Relaxed point defects in CaAs2HF13 (P21/c)

Each is one defect in a periodic cell, named by the atoms that it adds and removes. Nearby atoms may have rearranged, and its site needn't be the most stable one. Unless it was free, the lattice is the bulk crystal's, which may come from another functional.

Se in place of one As atom (As7Ca4F52H4Se, charge +1), loosely relaxed in r2SCAN:
68
Lattice="0 -9.3786 0 -9.6043 0 -0.1672 2.5008 0 -10.2196" pbc="T T T"
F -6.873 -7.118 -10.029
Ca -0.099 -3.193 -9.97
F -0.164 -0.852 -9.705
F 1.274 -5.105 -9.603
F -2.334 -2.476 -9.619
F -3.617 -4.57 -9.486
H -0.763 -0.297 -9.221
F 0.599 -7.332 -8.699
F -6.163 -5.366 -8.613
F -2.332 -9.073 -8.484
As 1.948 -6.316 -8.483
F -3.827 -7.081 -8.42
F -4.439 -2.516 -8.356
F -7.168 -0.903 -8.386
F -1.475 -4.297 -8.346
As -3.014 -3.43 -8.29
F 0.907 -2.817 -7.922
F -6.872 -7.482 -7.573
As -3.005 -8.079 -7.224
F -1.662 -7.043 -7.21
F 1.29 -5.479 -7.156
F -4.446 -9.069 -7.149
F -2.261 -2.328 -7.135
F -3.573 -4.433 -6.998
As -7.863 -1.667 -7.029
F 0.29 -0.657 -6.942
F -6.579 -2.757 -6.793
H -5.197 -5.019 -6.213
F -2.28 -9.11 -6.002
F -3.755 -7.139 -5.935
F -7.126 -0.491 -5.945
F -5.838 -5.51 -5.725
F 0.909 -2.402 -5.472
Ca -5.978 -7.876 -5.408
Ca -1.225 -1.522 -5.121
F -8.092 -7.012 -4.839
F -1.398 -3.856 -4.695
F 0.029 -8.994 -4.379
F -3.458 -2.228 -4.398
H -2.119 -4.358 -4.334
F -4.764 -0.155 -4.219
F -3.629 -4.963 -3.581
F -7.37 -8.769 -3.433
F -5.161 -6.939 -3.37
F -0.576 -6.758 -3.43
As 0.753 -7.811 -3.29
F -2.484 -0.371 -3.291
F -8.111 -3.698 -3.19
As -3.998 -1.222 -3.055
F -5.415 -2.147 -2.879
F -0.193 -1.95 -2.846
F -8.038 -6.645 -2.372
F -2.942 -6.968 -2.281
As -4.266 -5.907 -2.263
F -5.67 -4.894 -2.139
F -0.653 -4.158 -1.985
F 0.138 -8.652 -1.936
Se -8.997 -3.022 -1.926
F -3.129 -2.272 -1.925
F -4.459 -0.165 -1.755
F -7.824 -1.851 -1.625
F -3.437 -4.858 -1.103
H -5.99 -9.079 -1.016
F -4.95 -6.802 -0.892
F -8.26 -4.076 -0.788
F -6.752 -8.724 -0.579
F -0.344 -2.35 -0.474
Ca -7.18 -6.433 -0.23

Se in place of one As atom (As7Ca4F52H4Se, charge -1), loosely relaxed in r2SCAN:
68
Lattice="0 -9.3786 0 -9.6043 0 -0.1672 2.5008 0 -10.2196" pbc="T T T"
F -0.314 -0.724 -10.022
F -6.817 -7.042 -9.894
F 1.415 -4.995 -9.568
H -1.007 -0.387 -9.476
F -1.85 -2.823 -9.357
F -3.369 -4.771 -9.225
F -2.51 -9.375 -8.577
F -3.921 -7.324 -8.497
F 0.654 -7.12 -8.527
F -6.029 -5.28 -8.524
F -7.369 -0.476 -8.544
As 2.044 -6.145 -8.39
F -3.994 -2.617 -8.2
F 0.902 -2.574 -8.185
As -2.668 -3.677 -8.039
F -1.295 -4.702 -7.922
F -6.83 -7.309 -7.432
As -3.137 -8.361 -7.308
F -1.746 -7.386 -7.323
F -4.603 -9.28 -7.223
F -6.483 -2.416 -7.227
F 1.438 -5.224 -7.091
As 1.712 -1.459 -7.088
F 0.188 -0.565 -6.968
F -1.916 -2.572 -6.893
F -3.466 -4.534 -6.74
F -7.193 -0.326 -6.076
F -2.433 -0.011 -6.073
F -3.828 -7.356 -6.024
H -4.921 -5.038 -6.016
F 1.067 -2.375 -5.725
F -5.646 -5.472 -5.582
Ca -6.052 -7.788 -5.302
Ca -1.022 -1.549 -4.975
F -8.151 -6.838 -4.892
F -0.174 -8.699 -4.524
F -1.182 -3.711 -4.378
F -3.313 -2.117 -4.428
F -4.797 -0.128 -4.429
F -0.665 -6.463 -3.568
F -7.592 -8.655 -3.504
F -5.575 -2.264 -3.532
As 0.586 -7.599 -3.376
H -1.397 -3.916 -3.372
F -7.706 -3.673 -3.36
F -3.799 -4.994 -3.327
F -5.141 -7.07 -3.215
As -4.24 -1.268 -3.198
F 0.215 -1.64 -3.073
F -2.814 -0.301 -2.974
F -8.164 -6.524 -2.429
F -0.143 -8.408 -2.068
F -2.904 -7.013 -2.14
As -4.284 -6.024 -2.054
F -1.492 -3.977 -2.122
Se -8.757 -3.035 -2.077
F -5.103 -0.349 -1.987
F -5.78 -5.129 -1.867
F -3.69 -2.362 -1.947
F -7.519 -1.943 -1.602
H -6.566 -9.128 -1.228
F -4.932 -7.05 -0.761
F -3.572 -5.017 -0.808
F -8.03 -4.24 -0.776
F -7.152 -8.594 -0.714
F -0.21 -2.183 -0.45
Ca -7.182 -6.259 -0.248
Ca -2.238 -3.082 -0.214

Se in place of one As atom (As7Ca4F52H4Se, atomic moments summing to 0.9 μB), loosely relaxed in r2SCAN:
68
Lattice="0 -9.3786 0 -9.6043 0 -0.1672 2.5008 0 -10.2196" pbc="T T T"
Ca 0.126 -3.134 -10.236
F -0.292 -0.779 -9.962
F -6.832 -7.035 -9.93
F 1.391 -4.991 -9.577
F -2.033 -2.693 -9.44
H -0.976 -0.381 -9.446
F -3.466 -4.681 -9.297
F -2.528 -9.306 -8.598
F 0.639 -7.135 -8.568
F -6.058 -5.271 -8.557
F -3.959 -7.258 -8.503
F -7.342 -0.554 -8.495
As 2.028 -6.165 -8.41
F -1.303 -4.585 -8.155
As -2.737 -3.622 -8.096
F -4.093 -2.595 -8.133
F 0.886 -2.611 -8.101
F -6.835 -7.322 -7.461
F -1.77 -7.302 -7.362
As -3.151 -8.289 -7.33
F -4.61 -9.22 -7.215
F 1.412 -5.254 -7.108
F -6.535 -2.464 -7.094
F -1.927 -2.548 -6.958
As 1.69 -1.472 -7.01
F 0.18 -0.552 -6.965
F -3.403 -4.568 -6.799
F -2.429 -9.318 -6.103
F -3.826 -7.304 -6.022
H -4.934 -5.039 -6.031
F -7.216 -0.32 -6.031
F -5.661 -5.461 -5.595
F 0.986 -2.334 -5.636
Ca -6.035 -7.795 -5.321
Ca -1.13 -1.484 -5.025
F -8.145 -6.851 -4.865
F -0.143 -8.744 -4.482
F -1.194 -3.766 -4.525
F -3.413 -2.195 -4.538
F -4.878 -0.204 -4.346
H -1.141 -4.106 -3.62
F -7.559 -8.676 -3.482
F -0.654 -6.508 -3.526
F -3.785 -5.014 -3.357
As 0.619 -7.629 -3.347
F -8.069 -3.717 -3.301
F -5.515 -2.35 -3.288
F -5.206 -7.05 -3.197
As -4.155 -1.33 -3.202
F -2.695 -0.371 -3.194
F -0.02 -1.701 -2.958
F -8.139 -6.532 -2.408
F -2.937 -7.051 -2.18
As -4.286 -6.029 -2.075
F -0.085 -8.442 -2.026
F -0.928 -4.026 -2.044
Se -8.894 -2.934 -1.959
F -3.367 -2.413 -2.046
F -5.762 -5.081 -1.861
F -4.835 -0.411 -1.885
F -7.577 -1.863 -1.612
H -6.347 -9.077 -1.176
F -3.488 -4.984 -0.899
F -8.218 -4.171 -0.792
F -7.02 -8.596 -0.717
F -4.917 -6.988 -0.731
F -0.278 -2.163 -0.402
Ca -7.188 -6.267 -0.265
